Relaxed structures from a DFT study of Zn on Ga's site at the Ga core of the 90° Shockley partial in GaP (F-43m)

They can include metastable forms and reference structures, such as a clean host or a free molecule. Learned potentials proposed many of the starting structures, and made any amorphous part.

The defect in the dipole's cell (Ga287P288Zn, charge +1), relaxed in r2SCAN:
576
Lattice="18.8726 -18.9398 0.0166 21.1277 18.9398 -0.0294 0 0 15.4207" pbc="T T T"
P 19.644 -16.177 0.02
Ga 21.848 -15.376 0.023
P 15.071 -13.021 0.015
P 21.744 -13.012 0.015
Ga 17.303 -12.228 0.016
Ga 23.929 -12.165 0.007
P 10.559 -9.863 0.025
P 17.277 -9.862 0.009
Ga 19.506 -9.073 0.007
P 19.547 -6.708 0
P 26.158 -6.705 -0.002
Ga 28.377 -5.958 0.018
Ga 8.335 -5.792 0.02
P 34.838 -3.651 -0.007
P 28.441 -3.591 0.012
P 8.331 -3.385 0.021
Ga 3.68 -2.745 0.025
Ga 1.074 0.401 0.031
P 34.077 2.71 0.007
P 7.264 2.923 0
Ga 22.565 3.57 -0.013
Ga 36.305 3.557 -0.006
P 16.023 5.889 -0.007
P 22.68 5.931 -0.006
P 29.426 5.865 0.035
Ga 18.242 6.688 -0.009
Ga 24.925 6.72 0.002
Ga 31.674 6.683 0.004
P 18.281 9.049 -0.001
P 11.668 9.053 -0.011
P 24.973 9.092 0
Ga 13.877 9.811 0.022
Ga 20.495 9.856 -0.007
Ga 27.215 9.901 0.013
P 20.469 12.221 -0.008
P 27.221 12.287 -0.001
Ga 16.052 12.941 -0.007
Ga 22.687 13.021 -0.009
P 22.586 15.384 -0.015
Ga 18.13 16.146 -0.018
P 3.336 -0.388 0.095
Zn 7.234 0.642 0.119
Ga 29.41 3.476 0.088
P 13.854 12.157 0.066
Ga 30.662 -2.894 0.224
P 31.264 -0.601 0.751
P 33.33 -0.603 1.644
Ga 10.522 0.622 1.747
Ga 23.399 0.411 1.849
P 16.323 -16.176 1.94
Ga 18.541 -15.373 1.947
P 18.426 -13.016 1.941
P 25.016 -12.919 1.941
Ga 13.913 -12.265 1.944
Ga 20.642 -12.223 1.941
P 13.912 -9.88 1.939
P 20.611 -9.863 1.932
P 27.213 -9.836 1.919
Ga 16.156 -9.082 1.938
Ga 22.82 -9.057 1.934
Ga 29.438 -9.133 1.926
P 29.434 -6.8 1.933
P 16.202 -6.708 1.936
P 22.856 -6.701 1.926
P 9.458 -6.633 1.947
Ga 11.727 -5.879 1.902
Ga 18.447 -5.921 1.929
Ga 25.072 -5.929 1.924
P 18.574 -3.555 1.927
P 25.168 -3.568 1.916
P 4.873 -3.507 1.949
P 11.815 -3.505 1.861
Ga 33.755 -2.925 1.933
Ga 27.382 -2.819 1.933
Ga 14.118 -2.747 1.903
Ga 20.819 -2.749 1.915
P 27.705 -0.459 1.862
P 14.434 -0.393 1.862
P 21.132 -0.395 1.894
Ga 16.704 0.388 1.887
Ga 37.761 0.407 1.899
P 16.989 2.742 1.905
P 4.072 2.773 1.941
P 23.685 2.763 1.903
P 10.431 2.917 1.888
Ga 32.835 3.43 1.934
Ga 19.222 3.548 1.907
Ga 25.968 3.527 1.914
Ga 12.677 3.604 1.902
Ga 6.208 3.692 1.929
P 32.79 5.833 1.923
P 12.73 5.945 1.912
P 19.339 5.908 1.917
P 26.048 5.901 1.922
Ga 14.951 6.687 1.923
Ga 21.566 6.716 1.919
Ga 8.348 6.771 1.885
P 14.972 9.034 1.943
P 21.612 9.08 1.921
P 28.334 9.069 1.941
Ga 17.178 9.829 1.927
Ga 23.843 9.881 1.923
P 17.149 12.186 1.929
P 23.83 12.249 1.919
Ga 19.348 12.995 1.919
Ga 26.064 13.064 1.923
P 19.242 15.356 1.909
Ga 21.437 16.166 1.908
P 21.117 18.527 1.913
Ga 9.438 -9.032 1.954
Ga 31.631 -6.057 2.037
Ga 7.116 -2.647 1.98
Ga 4.504 0.421 2.01
Ga 28.305 6.676 1.965
P 30.485 2.655 2.067
P 31.591 -3.719 2.172
P 6.851 -0.303 2.164
Ga 29.858 0.366 2.375
P 11.24 -0.398 3.697
Ga 26.596 0.387 3.74
Ga 34.304 0.383 3.719
P 28.332 -3.765 3.847
P 21.894 -3.552 3.841
Ga 24.118 -2.762 3.839
Ga 10.714 -2.725 3.804
Ga 17.471 -2.749 3.849
P 17.746 -0.393 3.849
P 24.387 -0.404 3.809
P 36.602 -0.42 3.765
Ga 1.085 0.404 3.845
Ga 13.477 0.404 3.848
Ga 20.029 0.404 3.826
P 34.048 2.731 3.84
P 13.712 2.762 3.821
P 20.317 2.758 3.83
Ga 15.932 3.542 3.839
Ga 36.299 3.544 3.831
Ga 22.568 3.557 3.83
P 22.681 5.923 3.84
P 9.44 6.045 3.82
Ga 11.662 6.739 3.845
Ga 18.245 6.691 3.846
Ga 24.925 6.713 3.846
P 11.664 9.074 3.849
P 24.971 9.088 3.848
Ga 20.494 9.855 3.849
P 20.465 12.216 3.846
Ga 22.681 13.014 3.843
P 22.573 15.374 3.835
Ga 18.131 16.164 3.827
P 19.647 -16.177 3.874
Ga 21.848 -15.373 3.884
P 15.067 -13.033 3.867
P 21.738 -13.016 3.873
Ga 17.301 -12.237 3.866
Ga 23.927 -12.194 3.883
P 10.557 -9.872 3.877
P 17.279 -9.873 3.861
P 23.898 -9.85 3.867
Ga 12.798 -9.053 3.865
Ga 19.507 -9.079 3.86
Ga 26.109 -9.096 3.852
P 26.117 -6.759 3.853
P 12.828 -6.666 3.856
P 19.551 -6.716 3.852
Ga 28.339 -6.085 3.859
Ga 15.088 -5.892 3.86
Ga 21.772 -5.912 3.851
Ga 8.337 -5.795 3.886
P 34.845 -3.625 3.876
P 15.189 -3.516 3.866
P 8.347 -3.383 3.897
Ga 3.66 -2.76 3.865
P 3.324 -0.401 3.874
P 27.066 2.717 3.866
P 7.237 2.916 3.874
Ga 9.405 3.727 3.866
P 16.028 5.899 3.851
P 29.42 5.858 3.919
Ga 31.674 6.671 3.858
P 18.281 9.048 3.85
Ga 13.884 9.798 3.879
Ga 27.214 9.898 3.861
P 13.871 12.134 3.921
P 27.219 12.286 3.852
Ga 16.052 12.956 3.862
Ga 29.394 3.468 3.984
Ga 30.448 -2.922 4.101
Ga 7.694 0.62 4.197
P 29.878 -0.613 4.644
Ga 9.887 0.608 5.304
P 27.8 -0.602 5.507
P 33.423 -0.47 5.692
P 21.122 -0.394 5.749
Ga 23.362 0.421 5.745
Ga 37.738 0.394 5.705
P 10.504 2.85 5.718
P 21.132 18.539 5.742
P 16.3 -16.186 5.791
Ga 18.525 -15.387 5.8
P 18.416 -13.026 5.797
P 25.022 -12.963 5.816
Ga 13.946 -12.23 5.796
Ga 20.632 -12.232 5.8
P 13.929 -9.859 5.787
P 20.604 -9.87 5.791
P 27.211 -9.838 5.784
Ga 16.169 -9.072 5.785
Ga 22.812 -9.064 5.792
Ga 29.433 -9.119 5.798
Ga 9.438 -9.044 5.806
P 29.433 -6.781 5.806
P 16.214 -6.705 5.774
P 22.845 -6.711 5.783
P 9.45 -6.649 5.81
Ga 25.061 -5.953 5.78
Ga 18.455 -5.918 5.775
Ga 11.708 -5.845 5.792
P 4.804 -3.558 5.797
P 18.584 -3.555 5.763
P 25.135 -3.601 5.775
P 11.76 -3.45 5.799
Ga 27.345 -2.911 5.757
Ga 33.738 -2.836 5.789
Ga 7.018 -2.703 5.812
Ga 14.079 -2.695 5.808
Ga 20.825 -2.748 5.766
Ga 16.655 0.398 5.8
P 4.046 2.768 5.806
P 17.004 2.75 5.766
P 23.663 2.771 5.766
Ga 19.234 3.546 5.761
Ga 32.917 3.537 5.806
Ga 6.212 3.631 5.826
Ga 12.706 3.593 5.763
Ga 25.933 3.552 5.767
P 12.743 5.94 5.761
P 19.345 5.909 5.771
P 26.034 5.916 5.781
P 32.838 5.904 5.784
Ga 14.957 6.696 5.785
Ga 21.57 6.706 5.77
Ga 28.289 6.696 5.82
Ga 8.347 6.765 5.766
P 14.978 9.042 5.804
P 21.607 9.069 5.775
P 28.326 9.077 5.796
Ga 17.186 9.828 5.779
Ga 23.835 9.86 5.776
P 17.16 12.18 5.779
P 23.806 12.224 5.773
Ga 19.353 13.006 5.772
Ga 26.032 13.023 5.776
P 19.244 15.369 5.759
Ga 21.442 16.175 5.762
Ga 31.639 -6.047 5.862
P 31.609 -3.705 5.947
P 6.464 -0.39 5.923
P 14.353 -0.336 5.893
Ga 4.28 0.401 5.85
P 30.679 2.7 5.927
Ga 31.285 0.406 6.231
P 9.76 -0.387 7.45
Ga 10.403 -2.683 7.637
P 24.534 -0.399 7.613
Ga 26.843 0.392 7.574
Ga 34.538 0.367 7.574
P 19.632 -16.18 7.734
Ga 21.832 -15.376 7.743
P 15.071 -13.026 7.725
P 21.739 -13.013 7.73
Ga 17.302 -12.231 7.724
Ga 23.931 -12.18 7.731
P 10.558 -9.867 7.736
P 17.278 -9.867 7.715
P 23.914 -9.829 7.719
Ga 12.802 -9.066 7.715
Ga 19.505 -9.073 7.715
Ga 26.127 -9.054 7.709
P 12.847 -6.687 7.695
P 19.55 -6.708 7.706
P 26.157 -6.703 7.712
Ga 28.377 -5.96 7.727
Ga 8.265 -5.885 7.737
Ga 15.105 -5.914 7.701
Ga 21.772 -5.903 7.706
P 15.233 -3.551 7.685
P 28.442 -3.592 7.722
P 34.84 -3.649 7.703
P 8.178 -3.523 7.743
P 21.899 -3.539 7.695
Ga 3.66 -2.754 7.738
Ga 17.5 -2.761 7.692
Ga 24.128 -2.746 7.694
P 17.826 -0.41 7.671
P 36.746 -0.426 7.665
Ga 1.051 0.397 7.744
Ga 20.056 0.407 7.67
P 27.1 2.737 7.671
P 34.075 2.708 7.716
P 7.32 2.781 7.719
P 20.323 2.761 7.692
P 13.805 2.885 7.696
Ga 9.472 3.648 7.659
Ga 15.997 3.608 7.698
Ga 22.565 3.565 7.694
Ga 36.304 3.553 7.704
P 16.068 5.949 7.709
P 22.675 5.924 7.703
P 29.424 5.863 7.745
P 9.449 5.986 7.674
Ga 11.663 6.719 7.689
Ga 18.274 6.723 7.702
Ga 24.916 6.705 7.711
Ga 31.673 6.68 7.714
P 11.666 9.055 7.698
P 18.295 9.074 7.71
P 24.953 9.07 7.71
Ga 13.877 9.813 7.733
Ga 20.505 9.868 7.704
Ga 27.19 9.862 7.724
P 20.469 12.228 7.702
P 27.166 12.231 7.711
Ga 16.054 12.943 7.703
Ga 22.684 13.019 7.703
P 22.573 15.379 7.696
Ga 18.133 16.146 7.692
P 3.3 -0.401 7.809
Ga 7.562 0.395 7.824
Ga 29.408 3.475 7.798
P 13.855 12.159 7.776
Ga 30.664 -2.895 7.933
Ga 13.365 0.587 7.906
P 31.264 -0.602 8.461
Ga 11.158 0.598 9.021
P 33.331 -0.603 9.355
P 11.783 -3.438 9.505
P 25.031 -12.979 9.639
P 13.914 -9.885 9.642
P 20.609 -9.861 9.642
P 27.211 -9.845 9.629
Ga 16.158 -9.087 9.642
Ga 22.816 -9.051 9.639
Ga 29.435 -9.135 9.637
P 29.432 -6.801 9.643
P 16.209 -6.716 9.631
P 22.854 -6.695 9.633
Ga 18.45 -5.922 9.633
Ga 25.071 -5.924 9.635
Ga 11.716 -5.829 9.588
P 18.585 -3.557 9.623
P 25.166 -3.563 9.626
Ga 33.756 -2.926 9.644
Ga 27.381 -2.819 9.642
Ga 14.132 -2.713 9.591
Ga 20.827 -2.744 9.62
P 27.7 -0.458 9.571
P 14.646 -0.395 9.616
P 21.147 -0.391 9.59
Ga 16.838 0.395 9.624
Ga 23.408 0.413 9.553
Ga 37.756 0.405 9.614
P 4.064 2.763 9.65
P 10.545 2.841 9.554
P 17.035 2.757 9.622
P 23.686 2.765 9.613
Ga 32.833 3.428 9.645
Ga 25.969 3.527 9.625
Ga 6.232 3.609 9.626
Ga 19.25 3.559 9.626
Ga 12.708 3.677 9.601
P 32.788 5.831 9.634
P 19.355 5.918 9.63
P 26.047 5.9 9.634
P 12.759 6.001 9.63
Ga 14.975 6.719 9.637
Ga 21.576 6.719 9.632
Ga 8.35 6.76 9.592
P 21.613 9.081 9.634
Ga 17.189 9.845 9.639
Ga 23.84 9.875 9.637
P 17.154 12.197 9.641
P 23.817 12.241 9.634
Ga 19.352 13.001 9.633
Ga 26.047 13.046 9.642
P 19.242 15.359 9.623
Ga 21.437 16.166 9.626
P 21.11 18.526 9.634
P 16.318 -16.178 9.653
Ga 18.534 -15.374 9.66
P 18.422 -13.016 9.652
Ga 13.912 -12.269 9.652
Ga 20.636 -12.222 9.652
Ga 9.44 -9.034 9.667
P 9.456 -6.637 9.655
Ga 31.63 -6.058 9.748
P 4.835 -3.528 9.671
Ga 7.065 -2.681 9.711
Ga 4.452 0.409 9.724
Ga 28.305 6.674 9.677
P 14.985 9.06 9.656
P 28.334 9.065 9.652
P 30.483 2.655 9.777
P 31.591 -3.719 9.882
P 6.745 -0.326 9.877
Ga 29.855 0.366 10.083
P 11.333 -0.345 11.234
Ga 34.302 0.383 11.431
P 12.834 -6.665 11.53
P 15.218 -3.543 11.534
Ga 17.496 -2.757 11.548
Ga 10.766 -2.647 11.48
P 24.384 -0.4 11.523
P 36.6 -0.419 11.481
Ga 13.548 0.379 11.513
Ga 20.099 0.405 11.549
Ga 26.595 0.388 11.452
P 13.734 2.759 11.512
Ga 15.941 3.544 11.54
Ga 36.297 3.544 11.543
Ga 22.58 3.563 11.547
Ga 9.454 3.686 11.479
P 9.454 6.017 11.51
Ga 18.13 16.166 11.541
P 19.644 -16.177 11.585
Ga 21.845 -15.376 11.592
P 15.066 -13.033 11.577
P 21.736 -13.017 11.578
Ga 17.299 -12.236 11.577
Ga 23.927 -12.197 11.56
P 10.559 -9.871 11.589
P 17.278 -9.872 11.57
P 23.898 -9.851 11.562
Ga 12.799 -9.052 11.56
Ga 19.506 -9.077 11.569
Ga 26.108 -9.097 11.558
P 26.115 -6.759 11.562
P 19.549 -6.714 11.561
Ga 28.337 -6.085 11.57
Ga 15.099 -5.908 11.554
Ga 21.77 -5.908 11.56
Ga 8.349 -5.774 11.589
P 28.33 -3.765 11.557
P 34.845 -3.624 11.589
P 21.892 -3.547 11.551
P 8.377 -3.359 11.596
Ga 3.657 -2.762 11.596
Ga 24.117 -2.758 11.55
P 3.308 -0.406 11.602
P 17.856 -0.407 11.57
Ga 1.077 0.403 11.57
P 27.065 2.718 11.579
P 34.046 2.731 11.552
P 20.336 2.763 11.552
P 7.277 2.887 11.581
P 16.04 5.903 11.56
P 22.688 5.928 11.556
P 29.42 5.859 11.632
Ga 18.253 6.695 11.556
Ga 24.931 6.718 11.56
Ga 31.674 6.672 11.57
Ga 11.662 6.753 11.551
P 11.662 9.085 11.564
P 18.286 9.052 11.562
P 24.977 9.093 11.561
Ga 13.885 9.803 11.592
Ga 20.497 9.857 11.562
Ga 27.219 9.905 11.572
P 13.871 12.138 11.634
P 20.465 12.217 11.56
P 27.229 12.295 11.564
Ga 16.053 12.958 11.575
Ga 22.681 13.013 11.561
P 22.571 15.372 11.556
Ga 29.394 3.469 11.696
Ga 30.447 -2.921 11.811
Ga 7.744 0.587 11.891
P 29.876 -0.613 12.354
Ga 10.016 0.619 12.91
P 27.799 -0.602 13.219
P 11.825 -3.491 13.446
P 33.421 -0.469 13.405
Ga 37.736 0.397 13.422
P 10.492 2.878 13.398
Ga 12.69 3.598 13.423
Ga 8.355 6.757 13.45
P 16.301 -16.183 13.503
Ga 18.527 -15.384 13.511
P 18.417 -13.023 13.508
P 25.016 -12.927 13.498
Ga 13.946 -12.226 13.505
Ga 20.634 -12.23 13.507
P 13.928 -9.854 13.491
P 20.603 -9.868 13.5
P 27.215 -9.842 13.487
Ga 16.169 -9.072 13.496
Ga 22.812 -9.065 13.492
Ga 29.433 -9.114 13.51
Ga 9.442 -9.031 13.518
P 29.432 -6.778 13.518
P 16.213 -6.707 13.483
P 22.843 -6.711 13.49
P 9.467 -6.631 13.512
Ga 25.059 -5.952 13.49
Ga 11.734 -5.867 13.473
Ga 18.455 -5.92 13.488
P 18.586 -3.558 13.478
P 25.133 -3.6 13.486
P 4.845 -3.541 13.516
Ga 27.344 -2.91 13.468
Ga 14.131 -2.758 13.475
Ga 33.736 -2.835 13.501
Ga 7.073 -2.677 13.52
Ga 20.828 -2.749 13.482
P 14.491 -0.41 13.491
P 21.142 -0.396 13.487
Ga 4.332 0.394 13.546
Ga 16.75 0.391 13.486
Ga 23.376 0.422 13.471
P 17 2.746 13.476
P 4.062 2.767 13.502
P 23.67 2.773 13.484
Ga 19.233 3.548 13.478
Ga 32.917 3.537 13.518
Ga 25.937 3.556 13.482
Ga 6.209 3.68 13.493
P 12.744 5.942 13.464
P 19.344 5.908 13.484
P 26.039 5.922 13.495
P 32.839 5.904 13.495
Ga 14.955 6.693 13.487
Ga 21.571 6.71 13.484
Ga 28.293 6.704 13.533
P 14.978 9.039 13.515
P 21.612 9.073 13.488
P 28.332 9.088 13.507
Ga 17.185 9.825 13.49
Ga 23.842 9.869 13.489
P 17.159 12.178 13.492
P 23.82 12.233 13.486
Ga 19.352 13.005 13.485
Ga 26.05 13.041 13.49
P 19.243 15.368 13.473
Ga 21.44 16.176 13.479
P 21.129 18.539 13.463
Ga 31.639 -6.045 13.574
P 6.54 -0.378 13.623
P 30.68 2.701 13.638
P 31.607 -3.704 13.659
Ga 31.283 0.407 13.942
P 10.93 -0.305 15.094
P 24.539 -0.401 15.336
Ga 13.324 0.421 15.341
Ga 26.846 0.392 15.289
Ga 34.537 0.369 15.285
Ga 9.434 3.675 15.324
P 23.913 -9.819 15.423
Ga 12.806 -9.069 15.424
Ga 26.13 -9.057 15.414
P 12.85 -6.694 15.403
Ga 15.108 -5.922 15.417
Ga 21.772 -5.909 15.419
P 15.233 -3.559 15.407
P 21.897 -3.544 15.412
Ga 17.499 -2.769 15.408
Ga 10.668 -2.672 15.359
Ga 24.127 -2.749 15.408
P 17.81 -0.415 15.408
P 36.742 -0.426 15.377
Ga 20.049 0.405 15.4
P 27.103 2.737 15.383
P 13.676 2.767 15.379
P 20.319 2.76 15.407
Ga 15.916 3.53 15.4
P 9.448 6.005 15.379
Ga 11.664 6.718 15.392
